Relaxed point defects in CaZrV2O8 (I-4m2)

Each is one defect in a periodic cell, named by the atoms that it adds and removes. Nearby atoms may have rearranged, and its site needn't be the most stable one. Unless it was free, the lattice is the bulk crystal's, which may come from another functional.

O in place of one Ca atom (Ca5O49V12Zr6, charge +2, atomic moments summing to 1.7 μB), loosely relaxed in r2SCAN:
72
Lattice="7.0099 -7.0099 0 3.505 -3.505 9.2147 -3.505 -10.5149 3.0716" pbc="T T T"
O 2.157 -3.504 1.006
V 3.58 -7.059 1.517
Zr -0.007 -3.463 1.507
O 0.012 -8.364 2.031
O 7.136 -8.373 2.045
O -0.002 -5.601 2.072
O 3.518 -13.1 2.666
O 3.531 -8.334 2.662
O 3.564 -5.807 2.692
O 3.799 -15.732 2.849
O -2.892 -10.049 2.96
V 0.039 -14.014 3.075
Ca 3.423 -10.632 3.061
V 0.01 -6.992 3.073
Ca 3.483 -3.545 3.055
O -1.513 -10.187 3.259
O 5.699 -10.48 3.418
O 1.214 -3.454 3.421
O 1.019 -10.509 3.497
O 1.436 -14.067 4.093
O 5.638 -14.052 4.109
O 5.628 -7.067 4.074
O 1.404 -7.026 4.077
V -0.232 -10.47 4.636
V 6.95 -10.494 4.583
Zr 3.506 -7.028 4.627
Zr 3.528 -13.985 4.755
O 3.463 -11.894 5.081
O 3.429 -9.15 5.117
O 3.416 -4.893 5.094
O 3.509 -16.013 5.311
O -0.15 -11.757 5.705
O 6.973 -11.748 5.76
O -0.019 -9.266 5.773
O 6.94 -9.252 5.758
V 3.502 -17.503 6.142
V 3.454 -10.514 6.142
Ca 0.027 -6.979 6.141
V 3.448 -3.526 6.118
Ca 6.988 -7.007 6.152
O 2.25 -6.995 6.532
O 4.748 -6.942 6.491
O 2.241 -13.911 6.565
O 4.773 -13.928 6.553
O 4.841 -10.514 7.14
O 9.081 -10.44 7.103
O 4.885 -17.512 7.188
O 2.062 -10.552 7.163
V 3.51 -13.972 7.702
Zr -0.027 -10.549 7.683
Zr 7.014 -10.526 7.651
V 3.508 -6.931 7.697
O 6.959 -15.473 8.215
O 7.008 -12.67 8.222
O -0.025 -12.646 8.164
O 7.056 -8.398 8.206
O 3.535 -15.256 8.837
O 3.553 -12.727 8.87
O 3.53 -8.202 8.855
O 3.459 -5.69 8.863
V 6.994 -14.067 9.217
Ca 3.565 -10.446 9.221
O 1.265 -10.59 9.612
O 8.375 -10.559 9.586
O 5.833 -10.519 9.556
O 5.781 -17.709 9.664
O 1.445 -14.04 10.059
O 8.363 -14.102 10.227
O 5.617 -14.073 10.279
Zr 3.53 -13.998 10.648
V 7.065 -17.845 10.732
O 3.5 -16.108 11.292

O in place of one Ca atom (Ca5O49V12Zr6, charge -2), loosely relaxed in r2SCAN:
72
Lattice="7.0099 -7.0099 0 3.505 -3.505 9.2147 -3.505 -10.5149 3.0716" pbc="T T T"
O 2.157 -3.545 1.017
O 5.263 -7.52 1.091
Zr 0.026 -3.487 1.495
V 3.581 -6.994 1.586
O 0.02 -5.645 2.033
O 0.041 -8.388 2.059
O 7.227 -8.565 2.194
O 3.55 -15.273 2.669
O 3.511 -12.763 2.68
O 3.501 -5.75 2.743
O 3.412 -8.243 2.787
V 7.011 -7.038 2.948
Ca 3.495 -10.508 3.07
V 0.022 -7.004 3.076
O -1.262 -10.506 3.428
O 1.246 -10.539 3.45
O 5.757 -10.544 3.404
O 1.282 -3.659 3.472
O 5.644 -7.048 4.022
O 1.392 -14.02 4.056
O 5.643 -14.013 4.083
O 1.38 -6.982 4.121
Zr 3.518 -14.076 4.56
V -0.041 -10.524 4.588
V 7.002 -10.549 4.572
Zr 3.53 -7.001 4.633
O 3.507 -11.906 5.112
O 3.549 -4.884 5.144
O 3.56 -16.069 5.162
O 3.505 -9.141 5.155
O 6.913 -11.789 5.745
O 6.998 -9.274 5.726
O -0.048 -11.775 5.784
O -0.015 -9.264 5.765
V 3.489 -10.539 6.146
Ca 0.023 -7.022 6.148
Ca 0.017 -14.005 6.169
V 3.507 -3.518 6.205
O 2.268 -14.013 6.5
O 4.787 -13.97 6.529
O 2.272 -6.983 6.526
O 4.782 -6.988 6.485
O 4.86 -17.483 7.114
O 9.047 -10.592 7.069
O 2.102 -10.544 7.151
O 4.873 -10.524 7.171
Zr 7.019 -10.491 7.609
V 3.522 -14.012 7.67
Zr -0.042 -10.536 7.669
V 3.541 -6.982 7.692
O 6.956 -8.364 8.118
O 6.996 -15.39 8.192
O -0.017 -12.653 8.224
O 7.078 -12.609 8.204
O 3.555 -15.267 8.836
O 3.519 -12.755 8.831
O 3.542 -8.275 8.819
O 3.546 -5.763 8.854
Ca 3.516 -17.522 9.133
V 7.022 -14.005 9.211
Ca 3.552 -10.519 9.225
V 7.018 -7.017 9.184
O 8.29 -9.93 9.441
O 5.759 -17.553 9.558
O 5.862 -10.571 9.577
O 1.271 -10.513 9.562
O 8.404 -14.053 10.223
O 1.452 -14.022 10.175
O 5.641 -13.986 10.228
V 7.027 -17.542 10.742
Zr 3.46 -14.016 10.767
O 3.502 -16.14 11.258

O in place of one Ca atom (Ca5O49V12Zr6, charge -4), loosely relaxed in r2SCAN:
72
Lattice="7.0099 -7.0099 0 3.505 -3.505 9.2147 -3.505 -10.5149 3.0716" pbc="T T T"
O 2.142 -3.546 1.023
V 3.751 -7.014 1.486
Zr 0.008 -3.377 1.51
O 5.527 -7.811 1.694
O 0.04 -8.357 2.048
O 0.011 -5.594 2.032
O 0.688 -1.638 2.303
O 3.601 -5.751 2.625
O 3.563 -15.278 2.718
O 3.504 -12.754 2.716
V 6.763 -7.196 2.715
O 3.407 -8.215 2.796
Ca 3.522 -10.478 3.084
V 0.02 -6.963 3.06
O -1.258 -10.471 3.373
O 1.261 -10.486 3.443
O 5.804 -10.413 3.38
O 1.328 -3.816 3.594
O 1.377 -14.056 4.01
O 5.646 -13.997 4.082
O 5.641 -7.092 4.118
O 1.376 -6.941 4.099
Zr 3.505 -14.114 4.561
V 7.017 -10.563 4.606
V -0.043 -10.505 4.553
Zr 3.574 -7.017 4.566
O 3.514 -11.898 5.137
O 3.599 -4.893 5.065
O 3.525 -16.089 5.2
O 3.508 -9.127 5.168
O -0.003 -11.774 5.717
O 6.787 -11.804 5.74
O -0.041 -9.239 5.71
O 7.075 -9.288 5.759
Ca -0.002 -14.011 6.117
Ca 0.021 -7.013 6.136
V 3.499 -3.534 6.136
V 3.477 -10.524 6.176
O 2.25 -13.997 6.484
O 4.779 -13.989 6.534
O 2.257 -6.975 6.521
O 4.777 -6.919 6.525
O 9.051 -10.681 6.978
O 4.876 -17.482 7.136
O 2.097 -10.522 7.159
O 4.854 -10.478 7.219
Zr -0.276 -10.539 7.599
V 3.502 -14.002 7.657
Zr 7.009 -10.441 7.693
V 3.516 -6.941 7.69
O 6.797 -8.26 8.043
O 6.958 -15.407 8.178
O -0.053 -12.653 8.182
O 7.072 -12.641 8.199
O 3.532 -15.241 8.834
O 3.515 -12.729 8.803
O 3.553 -8.244 8.794
O 3.489 -5.728 8.889
Ca 3.528 -17.511 9.059
V 6.998 -14.031 9.202
Ca 3.569 -10.482 9.231
V 6.979 -6.987 9.158
O 8.157 -9.981 9.263
O 5.757 -17.566 9.618
O 5.858 -10.693 9.657
O 1.334 -10.512 9.699
O 1.438 -14.002 10.134
O 8.378 -14.091 10.218
O 5.621 -13.992 10.226
V 7.046 -17.541 10.777
Zr 3.438 -13.976 10.751
O 3.494 -16.073 11.279

O in place of one Ca atom (Ca5O49V12Zr6, charge +1, atomic moments summing to 0.9 μB), loosely relaxed in r2SCAN:
72
Lattice="7.0099 -7.0099 0 3.505 -3.505 9.2147 -3.505 -10.5149 3.0716" pbc="T T T"
O 2.155 -3.512 1.016
V 3.574 -7.05 1.514
Zr -0.007 -3.466 1.498
O -0.001 -8.367 2.023
O 7.131 -8.382 2.057
O -0.005 -5.605 2.067
O 3.52 -13.083 2.659
O 3.53 -8.322 2.682
O 3.568 -5.802 2.709
O 3.767 -15.706 2.883
O -2.948 -10.04 3.028
V 0.028 -14.005 3.072
Ca 3.425 -10.602 3.063
V 0.003 -6.996 3.067
Ca 3.492 -3.553 3.058
O -1.553 -10.193 3.263
O 5.707 -10.488 3.43
O 1.22 -3.46 3.429
O 0.999 -10.502 3.489
O 1.433 -14.059 4.08
O 5.63 -14.052 4.102
O 5.641 -7.081 4.083
O 1.384 -7.027 4.082
V -0.254 -10.47 4.623
V 6.96 -10.499 4.6
Zr 3.502 -7.023 4.594
Zr 3.518 -13.99 4.745
O 3.463 -11.891 5.071
O 3.431 -9.149 5.122
O 3.426 -4.897 5.1
O 3.509 -15.997 5.347
O -0.166 -11.764 5.688
O 6.987 -11.752 5.773
O -0.039 -9.269 5.766
O 6.963 -9.251 5.767
V 3.506 -17.506 6.145
V 3.46 -10.517 6.139
Ca 0.029 -6.984 6.144
V 3.482 -3.525 6.128
Ca 6.993 -7.003 6.153
O 4.78 -13.915 6.535
O 2.25 -6.996 6.525
O 4.75 -6.939 6.48
O 2.245 -13.905 6.557
O 4.846 -10.516 7.13
O 9.112 -10.448 7.114
O 4.892 -17.523 7.191
O 2.06 -10.556 7.158
V 3.524 -13.973 7.689
Zr -0.026 -10.566 7.681
Zr 7.059 -10.518 7.699
V 3.512 -6.936 7.688
O 6.964 -15.486 8.219
O 7.006 -12.689 8.219
O -0.023 -12.641 8.158
O 7.026 -8.367 8.19
O 3.586 -15.263 8.813
O 3.59 -12.725 8.848
O 3.528 -8.212 8.843
O 3.484 -5.711 8.867
V 6.995 -14.075 9.221
Ca 3.565 -10.454 9.21
O 5.817 -10.518 9.549
O 1.267 -10.599 9.619
O 8.321 -10.532 9.582
O 5.783 -17.719 9.674
O 1.491 -14.034 10.007
O 8.368 -14.107 10.232
O 5.619 -14.074 10.279
Zr 3.496 -13.998 10.631
V 7.068 -17.847 10.745
O 3.482 -16.097 11.29

O in place of one Ca atom (Ca5O49V12Zr6, charge -1, atomic moments summing to 0.9 μB), loosely relaxed in r2SCAN:
72
Lattice="7.0099 -7.0099 0 3.505 -3.505 9.2147 -3.505 -10.5149 3.0716" pbc="T T T"
O 5.343 -7.542 0.948
O 2.157 -3.562 1.012
Zr 0.033 -3.481 1.483
V 3.605 -6.995 1.611
O 0.039 -5.64 2.03
O 0.065 -8.385 2.058
O 7.202 -8.521 2.199
O 3.563 -15.311 2.687
O 3.524 -12.802 2.706
O 3.416 -8.253 2.738
O 3.508 -5.743 2.722
Ca 3.462 -10.54 3.048
V 0.042 -7.001 3.074
O 1.216 -10.552 3.445
O -1.286 -10.5 3.44
O 5.733 -10.545 3.36
O 1.267 -3.636 3.438
O 5.633 -7.041 4.014
O 1.394 -14.086 4.064
O 5.661 -14.02 4.078
O 1.409 -6.975 4.115
V 6.975 -10.542 4.515
Zr 3.535 -14.088 4.578
V -0.06 -10.524 4.598
Zr 3.531 -6.992 4.673
O 3.49 -11.902 5.109
O 3.484 -9.135 5.126
O 3.548 -16.109 5.169
O 3.52 -4.881 5.154
O 6.882 -11.78 5.701
O 6.955 -9.269 5.677
O -0.069 -11.769 5.805
O -0.016 -9.264 5.775
V 3.558 -17.54 6.094
V 3.462 -10.53 6.126
Ca 0.021 -7.024 6.141
Ca 0.018 -13.987 6.181
V 3.475 -3.521 6.231
O 2.265 -14.016 6.505
O 4.781 -13.988 6.525
O 2.274 -6.963 6.532
O 4.779 -6.989 6.49
O 8.993 -10.587 7.101
O 4.89 -17.467 7.183
O 2.1 -10.539 7.153
O 4.851 -10.519 7.16
Zr 6.951 -10.506 7.49
V 3.516 -14.013 7.677
Zr -0.02 -10.528 7.695
V 3.539 -6.961 7.702
O 6.986 -8.409 8.122
O 7.009 -15.378 8.201
O 7.053 -12.579 8.18
O -0.034 -12.661 8.253
O 3.52 -15.266 8.848
O 3.507 -12.752 8.835
O 3.532 -8.254 8.826
O 3.562 -5.735 8.858
Ca 3.526 -17.518 9.172
V 7.008 -13.98 9.195
Ca 3.568 -10.512 9.227
V 7.023 -7.05 9.187
O 8.471 -9.928 9.511
O 5.774 -17.563 9.588
O 1.289 -10.531 9.574
O 5.948 -10.527 9.577
O 1.409 -14.03 10.201
O 5.632 -13.983 10.216
O 8.397 -13.983 10.203
V 7.047 -17.576 10.759
Zr 3.44 -14.021 10.776
O 3.505 -16.165 11.274

O in place of one Ca atom (Ca5O49V12Zr6, charge -3, atomic moments summing to 0.9 μB), loosely relaxed in r2SCAN:
72
Lattice="7.0099 -7.0099 0 3.505 -3.505 9.2147 -3.505 -10.5149 3.0716" pbc="T T T"
O 2.145 -3.546 1.022
Zr 0.023 -3.453 1.511
O 5.42 -7.66 1.567
V 3.707 -7.009 1.553
O 0.013 -5.629 2.028
O 0.046 -8.375 2.053
O 7.478 -8.617 2.248
O 3.543 -15.266 2.675
O 3.5 -12.753 2.674
O 3.552 -5.752 2.702
O 3.369 -8.223 2.817
V 6.939 -7.081 2.877
Ca 3.508 -10.485 3.078
V 0.015 -6.987 3.068
O -1.263 -10.472 3.399
O 1.249 -10.527 3.446
O 5.776 -10.491 3.403
O 1.299 -3.741 3.527
O 1.38 -14.036 4.026
O 5.632 -14.004 4.07
O 5.653 -7.073 4.069
O 1.36 -6.953 4.124
Zr 3.501 -14.074 4.546
V 7.009 -10.56 4.601
V -0.048 -10.515 4.567
Zr 3.528 -7.002 4.599
O 3.508 -11.9 5.112
O 3.574 -4.884 5.11
O 3.552 -16.067 5.173
O 3.495 -9.135 5.172
O -0.058 -11.777 5.748
O -0.022 -9.257 5.743
O 7.041 -9.278 5.739
O 6.868 -11.796 5.765
Ca 0.005 -14.017 6.139
Ca 0.018 -7.018 6.146
V 3.474 -10.535 6.16
V 3.513 -3.517 6.171
O 2.257 -13.991 6.486
O 4.78 -13.985 6.518
O 2.262 -6.973 6.52
O 4.773 -6.959 6.495
O 9.064 -10.622 7.019
O 4.845 -17.463 7.087
O 2.077 -10.548 7.148
O 4.852 -10.504 7.188
Zr -0.121 -10.545 7.634
V 3.513 -14.005 7.655
Zr 7.028 -10.47 7.694
V 3.527 -6.965 7.689
O 6.857 -8.292 8.07
O 6.986 -15.413 8.184
O -0.026 -12.646 8.191
O 7.085 -12.647 8.204
O 3.542 -15.254 8.824
O 3.531 -12.742 8.81
O 3.537 -8.267 8.803
O 3.52 -5.754 8.87
Ca 3.511 -17.517 9.095
V 7.017 -14.032 9.21
Ca 3.583 -10.506 9.232
V 6.989 -6.993 9.167
O 8.208 -9.962 9.323
O 5.753 -17.56 9.55
O 5.889 -10.638 9.595
O 1.289 -10.522 9.601
O 1.458 -14.004 10.15
O 8.396 -14.08 10.226
O 5.634 -13.996 10.225
V 7.025 -17.54 10.738
Zr 3.456 -13.996 10.753
O 3.491 -16.097 11.264

O in place of one Zr atom (Ca6O49V12Zr5, charge -2), loosely relaxed in r2SCAN:
72
Lattice="7.0099 -7.0099 0 3.505 -3.505 9.2147 -3.505 -10.5149 3.0716" pbc="T T T"
O 1.99 -3.531 1.023
V 3.539 -7.022 1.529
Zr -0.061 -3.579 1.532
O 0.006 -8.428 2.043
O -0.003 -5.623 2.015
O 6.962 -8.426 2.084
O 3.348 -12.641 2.335
O 3.607 -8.288 2.663
O 3.552 -5.772 2.704
Ca 3.492 -10.574 3.098
V 6.941 -7.076 3.095
V 0.057 -7.025 3.061
O 1.227 -10.512 3.446
O 5.762 -10.527 3.43
O -1.3 -10.48 3.51
O 1.276 -3.525 3.472
O 1.148 -14.008 4.075
O 5.818 -14.035 4.12
O 1.482 -7.012 4.053
O 5.649 -7.054 4.197
V -0.009 -10.502 4.627
V 7.014 -10.518 4.603
Zr 3.501 -6.991 4.609
O 3.083 -16.215 5.025
O 3.545 -9.02 5.124
O 3.576 -4.871 5.077
O 3.565 -11.716 5.152
O 3.37 -14.86 5.384
O 7.025 -9.216 5.699
O -0.017 -11.757 5.785
O 7.015 -11.741 5.796
O 0.052 -9.238 5.773
Ca 0.017 -14.025 6.087
V 3.563 -10.42 6.15
Ca 0.032 -6.98 6.116
O 2.405 -14.447 6.417
O 2.267 -6.921 6.49
O 4.784 -6.938 6.588
O 4.869 -17.378 7.006
O 5.041 -13.669 7.087
O 2.146 -10.477 7.141
O 9.137 -10.53 7.071
O 4.949 -10.46 7.214
Zr 0.087 -10.47 7.686
Zr 7.012 -10.481 7.673
V 3.487 -6.962 7.691
V 3.598 -13.989 7.763
O 0.156 -12.673 8.137
O 6.976 -8.404 8.146
O 7.024 -15.339 8.174
O 7.169 -12.57 8.241
O 3.444 -8.264 8.796
O 3.69 -15.244 8.908
O 3.218 -12.766 8.868
O 3.454 -5.739 8.882
Ca 3.54 -17.496 9.249
V 0.047 -14.016 9.19
V 6.992 -13.968 9.211
Ca 3.499 -10.514 9.211
V 6.884 -7.011 9.2
O 5.778 -17.598 9.353
O 8.269 -10.479 9.545
O 1.266 -10.432 9.47
O 5.752 -10.539 9.634
O 1.391 -14.16 10.249
O 8.373 -14.016 10.235
O 5.593 -13.853 10.214
V 6.979 -17.522 10.642
Zr 3.496 -14.018 10.795
O 3.429 -16.101 11.275
O 7.052 -18.917 11.536
Ca -0.016 -13.986 12.207

O in place of one Zr atom (Ca6O49V12Zr5, charge -4), loosely relaxed in r2SCAN:
72
Lattice="7.0099 -7.0099 0 3.505 -3.505 9.2147 -3.505 -10.5149 3.0716" pbc="T T T"
O 1.99 -3.505 1.061
V 3.539 -7.01 1.536
Zr -0.045 -3.567 1.528
O 0.037 -5.619 1.992
O 6.969 -8.541 2.078
O 0.027 -8.429 2.097
O 3.563 -12.679 2.44
O 3.604 -8.291 2.646
O 3.546 -5.748 2.689
Ca 3.507 -17.477 3.111
Ca 3.508 -10.569 3.092
V 7.057 -7.146 3.104
V 0.099 -7.007 3.065
Ca 3.512 -3.511 3.066
O -1.25 -10.565 3.436
O 5.755 -10.589 3.44
O 1.263 -10.51 3.458
O 1.272 -3.581 3.523
O 1.196 -14.042 4.022
O 5.828 -13.986 4.075
O 1.513 -7.007 4.071
O 5.628 -6.977 4.121
O 2.35 -14.584 4.434
V 6.995 -10.553 4.619
V -0.004 -10.527 4.601
Zr 3.565 -6.967 4.611
O 3.551 -11.695 5.142
O 3.553 -9.01 5.12
O 3.416 -4.885 5.135
O 3.727 -16.399 5.168
O 0.015 -11.795 5.737
O 6.977 -9.256 5.729
O 6.992 -11.774 5.819
O -0.017 -9.274 5.768
Ca 6.932 -14.029 6.12
V 3.538 -10.415 6.148
V 3.489 -3.493 6.15
O 2.207 -6.977 6.534
O 4.76 -6.931 6.546
O 4.823 -13.925 6.767
O 2.028 -13.923 6.991
O 9.09 -10.561 7.139
O 2.11 -10.474 7.11
O 4.94 -17.68 7.192
O 4.926 -10.477 7.223
Zr 0.014 -10.509 7.701
Zr 6.985 -10.52 7.675
V 3.467 -6.971 7.671
V 3.492 -13.98 7.754
O 6.924 -8.415 8.144
O 7.01 -15.364 8.165
O -0.088 -12.629 8.208
O 7.034 -12.603 8.236
O 3.475 -8.264 8.79
O 3.443 -5.726 8.828
O 3.565 -15.265 8.938
O 3.52 -12.75 9.001
Ca 3.532 -17.495 9.201
V 6.994 -14.015 9.214
Ca 3.499 -10.522 9.211
V 6.84 -7.02 9.163
O 1.274 -10.452 9.42
O 5.764 -17.472 9.503
O 5.749 -10.522 9.643
O 8.263 -10.473 9.551
O 1.364 -14.132 10.225
O 8.394 -14.008 10.207
O 5.647 -13.986 10.26
V 7.057 -17.52 10.673
Zr 3.495 -14.022 10.725
O 3.435 -16.121 11.254
O 7.145 -18.985 11.435

O in place of one Zr atom (Ca6O49V12Zr5, charge -1, atomic moments summing to 0.8 μB), loosely relaxed in r2SCAN:
72
Lattice="7.0099 -7.0099 0 3.505 -3.505 9.2147 -3.505 -10.5149 3.0716" pbc="T T T"
O 2.003 -3.532 1.025
V 3.542 -6.997 1.524
Zr -0.044 -3.588 1.538
O 0.012 -8.434 2.027
O -0.004 -5.626 2.005
O 6.972 -8.401 2.086
O 3.357 -12.674 2.462
O 3.613 -8.26 2.665
O 3.547 -5.755 2.703
V 0.059 -7.028 3.047
Ca 3.502 -10.479 3.114
V 6.958 -7.051 3.096
O 1.231 -10.518 3.428
O 5.768 -10.528 3.428
O -1.303 -10.468 3.498
O 1.283 -3.519 3.467
O 1.171 -13.987 4.036
O 5.802 -14.043 4.084
O 1.474 -7.014 4.053
O 5.65 -7.034 4.177
V -0.009 -10.498 4.603
V 7.023 -10.514 4.602
Zr 3.494 -6.988 4.608
O 3.135 -16.186 5.015
O 3.539 -11.727 5.146
O 3.532 -9.037 5.124
O 3.566 -4.86 5.08
O 3.362 -14.833 5.364
O 7.029 -9.213 5.699
O -0.022 -11.744 5.775
O 7.032 -11.735 5.801
O 0.056 -9.241 5.763
Ca 0.034 -14.013 6.079
Ca 0.022 -6.978 6.101
V 3.548 -10.435 6.153
O 2.404 -14.46 6.389
O 2.255 -6.941 6.485
O 4.766 -6.941 6.576
O 4.877 -17.386 7.043
O 5.048 -13.687 7.106
O 9.151 -10.479 7.09
O 2.13 -10.492 7.163
O 4.943 -10.481 7.199
Zr 0.085 -10.471 7.632
V 3.588 -13.999 7.749
Zr 7.009 -10.473 7.668
V 3.475 -6.985 7.685
O 6.98 -8.401 8.137
O 7.033 -15.376 8.183
O 0.151 -12.642 8.15
O 7.197 -12.578 8.248
O 3.44 -8.284 8.79
O 3.669 -15.253 8.898
O 3.216 -12.77 8.854
O 3.427 -5.774 8.897
Ca 3.502 -17.497 9.245
V 0.041 -14.008 9.184
V 6.999 -13.982 9.198
Ca 3.533 -10.526 9.206
V 6.885 -7.005 9.186
Ca 3.483 -3.54 9.158
O 5.773 -17.594 9.41
O 8.272 -10.458 9.545
O 1.273 -10.442 9.53
O 5.764 -10.532 9.616
O 5.61 -13.913 10.22
O 1.371 -14.119 10.263
O 8.348 -14.086 10.259
V 6.983 -17.534 10.621
Zr 3.49 -14.02 10.774
O 3.421 -16.093 11.262
O 7.041 -18.874 11.625

O in place of one Zr atom (Ca6O49V12Zr5, charge -3, atomic moments summing to 0.9 μB), loosely relaxed in r2SCAN:
72
Lattice="7.0099 -7.0099 0 3.505 -3.505 9.2147 -3.505 -10.5149 3.0716" pbc="T T T"
O 2.025 -3.529 0.987
V 3.542 -7.023 1.511
Zr -0.029 -3.558 1.509
O 7.016 -8.516 2.044
O 0.029 -8.434 2.035
O 0.019 -5.621 1.983
O 3.585 -12.659 2.396
O 3.606 -8.295 2.634
O 3.523 -5.766 2.67
V 0.088 -7.017 3.037
Ca 3.431 -3.51 2.988
Ca 3.513 -17.491 3.075
Ca 3.508 -10.565 3.072
V 7.042 -7.114 3.059
O 5.75 -10.551 3.42
O -1.243 -10.521 3.414
O 1.262 -10.51 3.436
O 1.253 -3.594 3.468
O 1.507 -7.014 4.037
O 1.188 -14.028 4.052
O -1.171 -7.009 4.076
O 5.642 -7.003 4.107
V -0.001 -10.509 4.593
V 6.989 -10.549 4.593
Zr 3.573 -6.984 4.58
O 3.559 -16.349 5.111
O 3.604 -11.699 5.131
O 3.546 -9.017 5.1
O 3.56 -4.86 5.073
O -0.033 -11.772 5.729
O 7.013 -9.256 5.704
O 6.968 -11.77 5.788
O 0.023 -9.256 5.751
V 3.553 -10.411 6.135
Ca 0.07 -7.008 6.078
O 2.237 -14.688 6.493
O 4.814 -6.957 6.537
O 2.291 -6.918 6.468
O 2.171 -13.331 6.58
O 4.993 -13.983 6.898
O 4.94 -17.577 7.13
O 9.111 -10.589 7.093
O 2.125 -10.503 7.103
O 4.936 -10.459 7.207
V 3.601 -14.014 7.724
Zr 0.025 -10.495 7.695
Zr 7.001 -10.492 7.664
V 3.521 -6.972 7.65
O -0.014 -12.659 8.148
O 6.99 -8.42 8.125
O 7.115 -15.363 8.155
O 7.077 -12.603 8.206
O 3.456 -8.261 8.774
O 3.501 -5.727 8.804
O 3.551 -15.275 8.877
O 3.524 -12.766 8.897
Ca 3.559 -17.527 9.188
V 0.005 -14.012 9.195
V 7.028 -14.003 9.192
Ca 3.502 -10.51 9.192
V 6.931 -7.017 9.169
O 1.279 -10.56 9.446
O 5.784 -17.452 9.451
O 8.272 -10.487 9.531
O 5.756 -10.542 9.612
O 1.399 -14.063 10.193
O 5.641 -13.986 10.208
O 8.412 -13.969 10.202
V 7.038 -17.526 10.674
Zr 3.517 -14.019 10.748
O 3.49 -16.114 11.244
O 6.967 -18.926 11.552

O in place of one V atom (Ca6O49V11Zr6, charge +1), loosely relaxed in r2SCAN:
72
Lattice="7.0099 -7.0099 0 3.505 -3.505 9.2147 -3.505 -10.5149 3.0716" pbc="T T T"
Ca 6.961 -7.045 0.029
O 2.16 -3.485 1.014
V 3.475 -7.006 1.538
Zr -0.022 -3.494 1.537
O 0.032 -8.398 2.019
O 0.005 -5.629 2.042
O 6.975 -8.356 2.08
O 3.515 -15.304 2.619
O 3.497 -12.782 2.598
O 3.476 -8.248 2.72
O 3.522 -5.745 2.696
Ca 3.505 -10.501 3.037
V 0.035 -7.008 3.044
V 0.056 -14.016 3.117
Ca 3.515 -3.514 3.137
O 5.768 -10.504 3.42
O 1.263 -3.471 3.434
O -1.272 -10.499 3.528
O 1.248 -10.513 3.511
O 5.653 -14.052 4.062
O 1.386 -7.004 4.089
O 5.609 -6.984 4.122
O 1.413 -13.994 4.228
Zr 3.55 -14.044 4.398
V 7.014 -10.487 4.602
Zr 3.5 -7.02 4.628
V -0.005 -10.519 4.678
O 3.532 -11.883 4.969
O 3.374 -16.094 5.103
O 3.517 -9.146 5.146
O 3.538 -4.906 5.128
O 7.005 -11.764 5.736
O -0.019 -11.782 5.831
O -0.003 -9.251 5.812
O 6.986 -9.253 5.797
V 3.462 -17.471 6.142
V 3.512 -10.569 6.095
Ca 6.98 -6.99 6.133
Ca 6.986 -13.999 6.16
V 3.51 -3.555 6.199
O 4.574 -14.049 6.358
O 2.231 -7.024 6.522
O 3.432 -13.448 6.63
O 4.746 -7.025 6.551
O 4.861 -17.463 7.136
O 2.121 -10.598 7.104
O 4.877 -10.604 7.142
O 9.098 -10.555 7.154
Zr -0.012 -10.522 7.671
Zr 6.989 -10.523 7.681
V 3.479 -7.044 7.7
O 6.933 -15.398 8.198
O 6.925 -12.641 8.178
O 7.074 -8.377 8.246
O 2.746 -14.067 8.303
O 0.079 -12.674 8.255
O 3.434 -15.111 8.816
O 3.492 -8.307 8.851
O 3.487 -5.802 8.893
O 3.16 -12.963 9.027
Ca 3.497 -10.582 9.148
V 6.939 -14.015 9.215
O 5.738 -17.552 9.524
O 1.25 -10.491 9.518
O 8.221 -10.552 9.578
O 5.725 -10.497 9.583
O 8.349 -14.017 10.2
O 5.573 -14.007 10.265
O 1.313 -14.17 10.372
V 7.003 -17.551 10.663
Zr 3.487 -14.043 10.927
O 3.577 -16.154 11.263

O in place of one V atom (Ca6O49V11Zr6, charge +3), loosely relaxed in r2SCAN:
72
Lattice="7.0099 -7.0099 0 3.505 -3.505 9.2147 -3.505 -10.5149 3.0716" pbc="T T T"
O 2.131 -3.479 1.005
V 3.472 -7.008 1.541
Zr -0.026 -3.477 1.546
O -0.055 -8.389 1.98
O 6.964 -8.312 2.065
O -0.066 -5.631 2.075
O 3.473 -12.752 2.545
O 3.489 -8.262 2.711
O 3.521 -5.757 2.708
V 0.02 -13.997 3.102
Ca 3.478 -10.501 3.057
V -0.028 -7.018 3.056
Ca 3.435 -3.532 3.118
O 5.727 -10.495 3.416
O 1.207 -3.468 3.419
O -1.293 -10.485 3.531
O 1.222 -10.512 3.519
O 1.371 -7.034 4.034
O 5.615 -6.973 4.113
O 1.385 -13.989 4.211
Zr 3.503 -14.018 4.245
O 5.626 -14.049 4.158
V 6.966 -10.496 4.602
Zr 3.518 -7.032 4.609
V -0.033 -10.515 4.688
O 3.412 -15.986 5.133
O 3.468 -12.044 5.113
O 3.523 -9.207 5.135
O 3.556 -4.899 5.131
O 6.958 -11.769 5.738
O -0.047 -11.788 5.821
O -0.022 -9.253 5.826
O 6.949 -9.267 5.807
V 3.454 -17.436 6.127
V 3.49 -10.602 6.12
Ca 0.147 -6.989 6.109
Ca 6.977 -7.03 6.125
V 3.5 -3.535 6.182
O 4.057 -14.014 6.517
O 2.306 -7.032 6.483
O 4.778 -7.034 6.554
O 4.836 -17.422 7.127
O 2.106 -10.568 7.116
O 9.092 -10.554 7.141
O 4.84 -10.639 7.17
O 5.04 -14.013 7.254
Zr -0.024 -10.543 7.637
Zr 6.984 -10.493 7.679
V 3.519 -7.02 7.705
O 6.919 -15.391 8.21
O 2.751 -14.033 8.172
O 0.045 -12.672 8.219
O 6.93 -12.634 8.178
O 7.051 -8.363 8.241
O 3.225 -15.09 8.797
O 3.204 -12.964 8.794
O 3.497 -8.261 8.882
O 3.492 -5.77 8.882
V 6.911 -14.003 9.236
Ca 3.5 -10.498 9.176
Ca 10.46 -10.528 9.208
O 5.725 -17.561 9.482
O 1.241 -10.478 9.473
O 5.723 -10.487 9.588
O 8.217 -10.54 9.567
O 8.318 -14.004 10.199
O 1.343 -14.06 10.332
O 5.523 -13.993 10.256
V 6.991 -17.527 10.598
Zr 3.463 -14.014 10.975
O 3.542 -16.133 11.238
O 7.017 -18.789 11.769
